Relaxed structures from a DFT study of AlMe3 adsorbed on zinc-blende ZnS(110), with one H2S for each top Zn, a third of them split into SH and H

They can include metastable forms and reference structures, such as a clean host or a free molecule. Learned potentials proposed many of the starting structures, and made any amorphous part.

A slab (AlC3H21S36Zn30), relaxed in r2SCAN+rVV10 with the first 24 atoms held:
91
Lattice="11.3905 0 0 0 10.7391 0 0 0 31" pbc="T T F"
S 1.895 3.932 5.009
S 5.694 3.935 5.002
S 9.492 3.94 5
S 1.895 9.301 5.009
S 5.688 9.309 5
S 9.487 9.304 5.002
Zn 0.001 4.998 5.58
Zn 3.793 4.993 5.576
Zn 7.592 4.996 5.572
Zn 3.789 10.368 5.58
Zn 7.589 10.366 5.572
Zn 11.387 10.363 5.576
Zn 5.689 2.686 6.943
Zn 9.492 2.686 6.937
Zn 5.689 8.055 6.937
Zn 9.491 8.056 6.943
Zn 1.89 2.691 6.958
Zn 1.901 8.06 6.958
S 3.791 1.343 7.074
S 7.591 1.341 7.067
S 11.386 1.336 7.069
S -0.001 6.712 7.073
S 3.794 6.706 7.069
S 7.59 6.71 7.067
S 1.892 4.002 8.925
S 5.706 4.012 8.901
S 9.491 3.994 8.922
S 1.881 9.388 8.904
S 5.694 9.368 8.91
S 9.486 9.36 8.928
Zn 3.79 5.347 8.979
Zn 7.614 5.365 8.977
Zn 11.381 5.356 8.988
Zn 3.802 10.714 8.97
Zn 7.595 10.724 8.982
Zn 11.358 10.736 8.98
Zn 5.698 2.613 10.739
Zn 1.895 7.978 10.729
S 3.782 1.338 10.838
S 7.597 6.722 10.85
S 7.604 1.313 10.887
S 11.377 1.356 10.85
Zn 1.893 2.732 10.879
Zn 9.467 2.734 10.886
S 3.802 6.7 10.854
S 11.382 6.677 10.895
Zn 5.691 8.093 10.862
Zn 9.51 8.086 10.886
S 5.625 4.143 12.565
S 1.951 9.512 12.564
Zn 11.349 5.202 12.717
Zn 7.684 5.345 12.694
Zn 7.646 10.562 12.692
Zn 11.261 10.701 12.677
Zn 3.999 0.049 12.754
S 1.864 3.931 12.832
Zn 3.57 5.472 12.828
S 5.734 9.311 12.804
S 9.439 3.921 12.86
S 9.532 9.259 12.867
H 5.553 3.308 13.624
H 2.046 8.65 13.602
H 0.775 2.372 14.045
H 6.888 7.791 14.046
H 8.272 2.263 14.2
H 4.234 7.755 14.236
H 3.134 2.305 14.326
H 10.867 7.662 14.277
S 4.054 1.364 14.64
S 11.383 1.399 14.625
S 3.616 6.67 14.749
S 7.411 6.697 14.689
S 7.779 1.127 14.773
H 6.489 1.552 14.784
S 11.319 6.488 14.791
H 1.258 6.837 14.785
H 6.154 6.277 15.005
H 1.033 0.775 15.228
H 1.649 9.434 15.507
H 5.443 9.436 15.779
C 1.892 9.772 16.519
Al 3.52 0.168 16.753
C 5.217 9.89 16.751
H 0.979 10.189 16.957
H 6.077 10.508 17.029
H 2.103 8.853 17.081
H 5.177 9.065 17.471
H 2.454 2.344 17.669
C 3.289 1.699 17.966
H 4.178 2.333 18.025
H 3.07 1.365 18.986

A slab (AlC3H21S36Zn30), relaxed in r2SCAN+rVV10 with the first 24 atoms held:
91
Lattice="11.3905 0 0 0 10.7391 0 0 0 31" pbc="T T F"
S 1.895 3.932 5.009
S 5.694 3.935 5.002
S 9.492 3.94 5
S 1.895 9.301 5.009
S 5.688 9.309 5
S 9.487 9.304 5.002
Zn 0.001 4.998 5.58
Zn 3.793 4.993 5.576
Zn 7.592 4.996 5.572
Zn 3.789 10.368 5.58
Zn 7.589 10.366 5.572
Zn 11.387 10.363 5.576
Zn 5.689 2.686 6.943
Zn 9.492 2.686 6.937
Zn 5.689 8.055 6.937
Zn 9.491 8.056 6.943
Zn 1.89 2.691 6.958
Zn 1.901 8.06 6.958
S 3.791 1.343 7.074
S 7.591 1.341 7.067
S 11.386 1.336 7.069
S -0.001 6.712 7.073
S 3.794 6.706 7.069
S 7.59 6.71 7.067
S 1.891 4 8.924
S 5.707 4.014 8.898
S 9.491 3.99 8.924
S 1.882 9.387 8.908
S 5.692 9.368 8.914
S 9.486 9.364 8.925
Zn 3.788 5.342 8.969
Zn 7.618 5.365 8.974
Zn 11.38 5.354 8.986
Zn 3.801 10.72 8.981
Zn 7.592 10.723 8.979
Zn 11.361 10.737 8.983
Zn 5.691 2.61 10.729
Zn 1.888 7.978 10.737
S 3.803 6.704 10.835
S 7.6 6.726 10.845
S 3.783 1.333 10.857
S 7.595 1.309 10.883
S 11.38 1.353 10.855
Zn 1.891 2.73 10.883
Zn 9.467 2.718 10.882
S 11.372 6.681 10.889
Zn 5.692 8.097 10.868
Zn 9.511 8.102 10.887
S 5.631 4.147 12.564
S 1.959 9.504 12.564
Zn 11.344 5.182 12.689
Zn 7.714 5.335 12.673
Zn 7.635 10.568 12.695
Zn 11.296 10.723 12.707
Zn 4.01 0.082 12.813
S 1.854 3.928 12.83
Zn 3.575 5.408 12.75
S 5.728 9.3 12.822
S 9.441 3.894 12.862
S 9.541 9.293 12.861
H 5.523 3.307 13.616
H 2.037 8.667 13.622
H 6.816 7.743 14.045
H 0.58 2.454 14.059
H 8.137 2.302 14.235
H 10.703 7.629 14.194
H 4.46 7.679 14.283
S 3.537 6.748 14.623
S 7.601 6.773 14.622
S 0.201 1.31 14.704
S 3.9 1.37 14.685
H 6.336 1.511 14.714
S 7.655 1.142 14.761
S 11.199 6.495 14.769
H 1.095 6.925 14.78
H 1.528 1.023 14.905
H 6.564 6.152 15.235
H 4.308 0.392 15.515
H 5.92 4.079 15.529
H 2.192 4.074 15.942
C 5.7 4.443 16.537
Al 4.103 5.627 16.76
C 2.396 4.639 16.858
H 6.631 4.834 16.961
H 1.535 5.289 17.047
H 5.46 3.541 17.116
H 5.241 7.832 17.502
H 2.416 3.904 17.671
C 4.406 7.224 17.872
H 3.53 7.878 17.919
H 4.657 6.956 18.903

A slab (AlC3H21S36Zn30), relaxed in r2SCAN+rVV10 with the first 24 atoms held:
91
Lattice="11.3905 0 0 0 10.7391 0 0 0 31" pbc="T T F"
S 1.895 3.932 5.009
S 5.694 3.935 5.002
S 9.492 3.94 5
S 1.895 9.301 5.009
S 5.688 9.309 5
S 9.487 9.304 5.002
Zn 0.001 4.998 5.58
Zn 3.793 4.993 5.576
Zn 7.592 4.996 5.572
Zn 3.789 10.368 5.58
Zn 7.589 10.366 5.572
Zn 11.387 10.363 5.576
Zn 5.689 2.686 6.943
Zn 9.492 2.686 6.937
Zn 5.689 8.055 6.937
Zn 9.491 8.056 6.943
Zn 1.89 2.691 6.958
Zn 1.901 8.06 6.958
S 3.791 1.343 7.074
S 7.591 1.341 7.067
S 11.386 1.336 7.069
S -0.001 6.712 7.073
S 3.794 6.706 7.069
S 7.59 6.71 7.067
S 1.892 4.001 8.924
S 5.707 4.014 8.899
S 9.491 3.992 8.923
S 1.883 9.387 8.908
S 5.692 9.368 8.914
S 9.486 9.364 8.925
Zn 3.789 5.343 8.969
Zn 7.617 5.366 8.975
Zn 11.381 5.355 8.987
Zn 3.801 10.721 8.982
Zn 7.592 10.723 8.98
Zn 11.361 10.736 8.983
Zn 5.691 2.612 10.731
Zn 1.89 7.98 10.739
S 3.804 6.704 10.836
S 7.601 6.725 10.847
S 3.784 1.334 10.858
S 7.596 1.31 10.883
S 11.38 1.355 10.853
Zn 1.893 2.731 10.883
Zn 9.467 2.719 10.881
S 11.373 6.683 10.89
Zn 5.693 8.097 10.868
Zn 9.511 8.102 10.887
S 5.63 4.146 12.568
S 1.961 9.51 12.565
Zn 11.343 5.185 12.69
Zn 7.712 5.334 12.678
Zn 7.637 10.571 12.697
Zn 11.296 10.725 12.703
Zn 4.015 0.088 12.818
S 1.854 3.93 12.832
Zn 3.577 5.409 12.753
S 5.731 9.303 12.82
S 9.442 3.894 12.861
S 9.543 9.294 12.86
H 5.515 3.301 13.616
H 2.037 8.671 13.622
H 0.623 2.455 14.048
H 6.819 7.746 14.045
H 8.153 2.301 14.235
H 10.701 7.631 14.193
H 4.462 7.69 14.261
S 3.543 6.761 14.616
S 7.604 6.775 14.621
S 0.196 1.325 14.695
S 3.916 1.38 14.687
H 6.349 1.519 14.715
S 7.665 1.143 14.761
S 11.198 6.499 14.77
H 1.094 6.929 14.778
H 1.506 1 14.926
H 6.568 6.155 15.236
H 4.337 0.405 15.516
H 5.915 4.1 15.53
H 2.18 4.155 16.001
C 5.702 4.464 16.539
Al 4.131 5.682 16.766
C 2.409 4.726 16.91
H 6.64 4.836 16.963
H 5.445 3.565 17.114
H 1.562 5.392 17.106
H 5.329 7.878 17.437
H 2.429 3.998 17.729
C 4.486 7.299 17.833
H 3.626 7.974 17.877
H 4.747 7.052 18.868

A slab (AlC3H21S36Zn30), relaxed in r2SCAN+rVV10 with the first 24 atoms held:
91
Lattice="11.3905 0 0 0 10.7391 0 0 0 31" pbc="T T F"
S 1.895 3.932 5.009
S 5.694 3.935 5.002
S 9.492 3.94 5
S 1.895 9.301 5.009
S 5.688 9.309 5
S 9.487 9.304 5.002
Zn 0.001 4.998 5.58
Zn 3.793 4.993 5.576
Zn 7.592 4.996 5.572
Zn 3.789 10.368 5.58
Zn 7.589 10.366 5.572
Zn 11.387 10.363 5.576
Zn 5.689 2.686 6.943
Zn 9.492 2.686 6.937
Zn 5.689 8.055 6.937
Zn 9.491 8.056 6.943
Zn 1.89 2.691 6.958
Zn 1.901 8.06 6.958
S 3.791 1.343 7.074
S 7.591 1.341 7.067
S 11.386 1.336 7.069
S -0.001 6.712 7.073
S 3.794 6.706 7.069
S 7.59 6.71 7.067
S 1.894 3.999 8.929
S 5.705 4.014 8.902
S 9.492 3.996 8.919
S 1.883 9.386 8.911
S 5.69 9.366 8.91
S 9.486 9.361 8.926
Zn 3.788 5.348 8.976
Zn 7.614 5.363 8.972
Zn 11.386 5.356 8.985
Zn 3.801 10.72 8.98
Zn 7.592 10.72 8.979
Zn 11.361 10.735 8.981
Zn 5.695 2.614 10.74
S 11.374 1.358 10.848
S 7.595 6.723 10.841
Zn 1.892 7.997 10.757
S 3.787 1.336 10.851
S 7.598 1.306 10.882
Zn 1.896 2.724 10.886
Zn 9.461 2.721 10.872
S 3.797 6.703 10.854
S 11.384 6.679 10.89
Zn 5.69 8.098 10.864
Zn 9.511 8.085 10.88
S 5.63 4.141 12.58
S 1.969 9.547 12.574
Zn 11.345 5.16 12.671
Zn 7.7 5.34 12.674
Zn 7.659 10.563 12.696
Zn 11.274 10.711 12.681
Zn 4.041 0.129 12.834
Zn 3.55 5.378 12.752
S 5.737 9.318 12.802
S 1.847 3.898 12.854
S 9.432 3.899 12.85
S 9.545 9.258 12.86
H 5.513 3.292 13.632
H 2.003 8.726 13.643
H 4.388 7.746 14.005
H 6.906 7.803 14.022
H 0.918 2.23 14.198
H 8.174 2.279 14.195
H 10.756 7.611 14.21
S 4.041 1.501 14.644
H 6.354 1.494 14.649
S 3.732 6.738 14.63
S 7.524 6.744 14.647
S 7.684 1.136 14.747
S 11.37 1.348 14.665
S 11.268 6.467 14.747
H 1.168 6.884 14.696
H 6.327 6.27 15.073
H 0.881 0.572 15.32
H 4.426 0.554 15.521
H 2.362 10.031 15.531
H 0.987 8.987 15.981
H 5.486 9.188 16.019
C 1.965 9.361 16.301
Al 3.32 7.978 16.777
C 5.127 8.755 16.962
H 1.79 9.975 17.194
H 5.881 8.031 17.284
H 1.803 6.027 17.558
H 5.135 9.564 17.702
C 2.721 6.501 17.921
H 3.475 5.713 18.014
H 2.505 6.851 18.936

A slab (AlC3H21S36Zn30), relaxed in r2SCAN+rVV10 with the first 24 atoms held:
91
Lattice="11.3905 0 0 0 10.7391 0 0 0 31" pbc="T T F"
S 1.895 3.932 5.009
S 5.694 3.935 5.002
S 9.492 3.94 5
S 1.895 9.301 5.009
S 5.688 9.309 5
S 9.487 9.304 5.002
Zn 0.001 4.998 5.58
Zn 3.793 4.993 5.576
Zn 7.592 4.996 5.572
Zn 3.789 10.368 5.58
Zn 7.589 10.366 5.572
Zn 11.387 10.363 5.576
Zn 5.689 2.686 6.943
Zn 9.492 2.686 6.937
Zn 5.689 8.055 6.937
Zn 9.491 8.056 6.943
Zn 1.89 2.691 6.958
Zn 1.901 8.06 6.958
S 3.791 1.343 7.074
S 7.591 1.341 7.067
S 11.386 1.336 7.069
S -0.001 6.712 7.073
S 3.794 6.706 7.069
S 7.59 6.71 7.067
S 1.892 4.002 8.925
S 5.706 4.012 8.901
S 9.491 3.994 8.922
S 1.881 9.388 8.904
S 5.694 9.368 8.91
S 9.486 9.361 8.928
Zn 3.791 5.347 8.979
Zn 7.614 5.366 8.977
Zn 11.381 5.356 8.988
Zn 3.802 10.714 8.971
Zn 7.595 10.724 8.982
Zn 11.358 10.736 8.98
Zn 5.698 2.613 10.739
Zn 1.895 7.977 10.729
S 3.782 1.337 10.838
S 7.597 6.723 10.85
S 7.604 1.312 10.887
S 11.377 1.357 10.85
Zn 1.893 2.732 10.879
Zn 9.467 2.734 10.885
S 3.803 6.7 10.854
S 11.382 6.677 10.894
Zn 5.692 8.094 10.863
Zn 9.51 8.086 10.886
S 5.625 4.143 12.564
S 1.951 9.512 12.564
Zn 11.348 5.202 12.717
Zn 7.684 5.346 12.695
Zn 7.646 10.562 12.692
Zn 11.261 10.701 12.678
Zn 4 0.049 12.756
S 1.864 3.931 12.831
Zn 3.57 5.472 12.828
S 5.734 9.311 12.805
S 9.439 3.922 12.86
S 9.533 9.258 12.867
H 5.553 3.307 13.623
H 2.045 8.651 13.602
H 0.775 2.372 14.046
H 6.888 7.79 14.048
H 8.276 2.263 14.198
H 4.235 7.755 14.236
H 3.133 2.306 14.323
H 10.867 7.662 14.275
S 4.054 1.367 14.64
S 11.383 1.399 14.625
S 3.617 6.67 14.749
S 7.41 6.695 14.69
S 7.781 1.128 14.772
H 6.493 1.554 14.784
S 11.318 6.488 14.79
H 1.258 6.837 14.783
H 6.151 6.276 15.004
H 1.032 0.776 15.229
H 1.653 9.441 15.508
H 5.447 9.45 15.784
C 1.896 9.775 16.521
Al 3.52 0.177 16.756
C 5.221 9.905 16.755
H 0.982 10.189 16.961
H 6.079 10.527 17.031
H 2.109 8.854 17.079
H 5.186 9.082 17.477
H 2.443 2.349 17.666
C 3.284 1.712 17.962
H 4.168 2.354 18.013
H 3.072 1.384 18.985

A slab (AlC3H21S36Zn30), relaxed in r2SCAN+rVV10 with the first 24 atoms held:
91
Lattice="11.3905 0 0 0 10.7391 0 0 0 31" pbc="T T F"
S 1.895 3.932 5.009
S 5.694 3.935 5.002
S 9.492 3.94 5
S 1.895 9.301 5.009
S 5.688 9.309 5
S 9.487 9.304 5.002
Zn 0.001 4.998 5.58
Zn 3.793 4.993 5.576
Zn 7.592 4.996 5.572
Zn 3.789 10.368 5.58
Zn 7.589 10.366 5.572
Zn 11.387 10.363 5.576
Zn 5.689 2.686 6.943
Zn 9.492 2.686 6.937
Zn 5.689 8.055 6.937
Zn 9.491 8.056 6.943
Zn 1.89 2.691 6.958
Zn 1.901 8.06 6.958
S 3.791 1.343 7.074
S 7.591 1.341 7.067
S 11.386 1.336 7.069
S -0.001 6.712 7.073
S 3.794 6.706 7.069
S 7.59 6.71 7.067
S 1.893 4.008 8.919
S 5.705 4.015 8.899
S 9.489 4 8.918
S 1.881 9.379 8.917
S 5.696 9.362 8.915
S 9.488 9.356 8.928
Zn 3.791 5.354 8.982
Zn 7.611 5.371 8.979
Zn 11.381 5.36 8.989
Zn 3.802 10.706 8.965
Zn 7.597 10.718 8.979
Zn 11.36 10.729 8.974
Zn 5.703 2.596 10.722
S 3.783 1.329 10.829
S 11.373 1.363 10.832
Zn 1.891 7.983 10.761
S 7.609 1.303 10.884
Zn 1.895 2.723 10.861
Zn 9.464 2.736 10.876
S 3.802 6.705 10.861
S 7.597 6.728 10.854
S 11.378 6.682 10.896
Zn 5.691 8.1 10.88
Zn 9.508 8.094 10.895
S 5.648 4.119 12.542
S 1.931 9.537 12.59
Zn 11.356 5.199 12.706
Zn 7.694 5.345 12.692
Zn 7.64 10.559 12.697
Zn 11.245 10.734 12.672
Zn 3.999 0.049 12.754
S 1.87 3.926 12.808
Zn 3.603 5.434 12.807
S 5.728 9.309 12.829
S 9.448 3.92 12.852
S 9.536 9.268 12.876
H 5.563 3.295 13.609
H 1.968 8.753 13.688
H 0.748 2.428 14.013
H 6.953 7.778 14.073
H 8.258 2.271 14.201
H 3.11 2.318 14.254
H 4.246 7.683 14.257
H 10.973 7.659 14.305
S 4.031 1.394 14.618
S 11.332 1.472 14.592
S 7.415 6.656 14.704
S 7.764 1.136 14.775
H 6.475 1.561 14.782
S 3.724 6.549 14.77
S 11.378 6.461 14.796
H 1.33 6.756 14.797
H 6.121 6.274 14.96
H 0.965 0.853 15.226
H 2.44 8.764 15.763
H 0.997 9.776 15.886
H 5.47 9.648 16.122
C 1.978 9.58 16.328
Al 3.337 0.255 16.7
C 5.111 10.183 17.012
H 5.88 0.174 17.284
H 1.858 2.319 17.284
H 1.762 9.155 17.318
C 2.717 1.81 17.735
H 5.081 9.442 17.818
H 3.501 2.564 17.858
H 2.403 1.515 18.742

A slab (AlC3H21S36Zn30), relaxed in r2SCAN+rVV10 with the first 24 atoms held:
91
Lattice="11.3905 0 0 0 10.7391 0 0 0 31" pbc="T T F"
S 1.895 3.932 5.009
S 5.694 3.935 5.002
S 9.492 3.94 5
S 1.895 9.301 5.009
S 5.688 9.309 5
S 9.487 9.304 5.002
Zn 0.001 4.998 5.58
Zn 3.793 4.993 5.576
Zn 7.592 4.996 5.572
Zn 3.789 10.368 5.58
Zn 7.589 10.366 5.572
Zn 11.387 10.363 5.576
Zn 5.689 2.686 6.943
Zn 9.492 2.686 6.937
Zn 5.689 8.055 6.937
Zn 9.491 8.056 6.943
Zn 1.89 2.691 6.958
Zn 1.901 8.06 6.958
S 3.791 1.343 7.074
S 7.591 1.341 7.067
S 11.386 1.336 7.069
S -0.001 6.712 7.073
S 3.794 6.706 7.069
S 7.59 6.71 7.067
S 1.893 4.008 8.919
S 5.705 4.015 8.899
S 9.488 4 8.918
S 1.881 9.379 8.916
S 5.696 9.362 8.915
S 9.488 9.356 8.928
Zn 3.79 5.354 8.982
Zn 7.611 5.371 8.979
Zn 11.381 5.36 8.989
Zn 3.802 10.706 8.965
Zn 7.597 10.718 8.979
Zn 11.36 10.728 8.974
Zn 5.702 2.596 10.722
S 3.783 1.328 10.829
S 11.373 1.362 10.831
Zn 1.891 7.983 10.761
S 7.609 1.303 10.884
Zn 1.895 2.722 10.861
Zn 9.464 2.736 10.876
S 3.801 6.705 10.861
S 7.596 6.728 10.854
S 11.378 6.682 10.896
Zn 5.691 8.1 10.88
Zn 9.508 8.094 10.895
S 5.648 4.12 12.542
S 1.931 9.536 12.591
Zn 11.355 5.199 12.706
Zn 7.694 5.345 12.692
Zn 7.639 10.56 12.698
Zn 11.244 10.733 12.671
Zn 3.998 0.049 12.754
S 1.87 3.926 12.807
Zn 3.603 5.434 12.806
S 5.727 9.309 12.83
S 9.447 3.92 12.852
S 9.534 9.268 12.876
H 5.562 3.295 13.609
H 1.968 8.751 13.687
H 0.747 2.427 14.014
H 6.95 7.777 14.071
H 3.111 2.32 14.248
H 8.255 2.271 14.202
H 4.244 7.683 14.257
H 10.973 7.659 14.304
S 4.03 1.396 14.615
S 11.328 1.473 14.591
S 7.414 6.657 14.703
S 7.763 1.136 14.776
H 6.473 1.559 14.784
S 3.721 6.549 14.77
S 11.378 6.462 14.795
H 1.33 6.756 14.796
H 6.122 6.273 14.961
H 0.959 0.852 15.228
H 2.449 8.768 15.768
H 1.002 9.775 15.879
H 5.472 9.66 16.147
C 1.981 9.585 16.328
Al 3.332 0.267 16.701
C 5.107 10.204 17.029
H 5.872 0.2 17.298
H 1.845 2.332 17.265
H 1.76 9.162 17.318
C 2.702 1.827 17.723
H 3.484 2.583 17.847
H 5.074 9.471 17.842
H 2.382 1.536 18.73
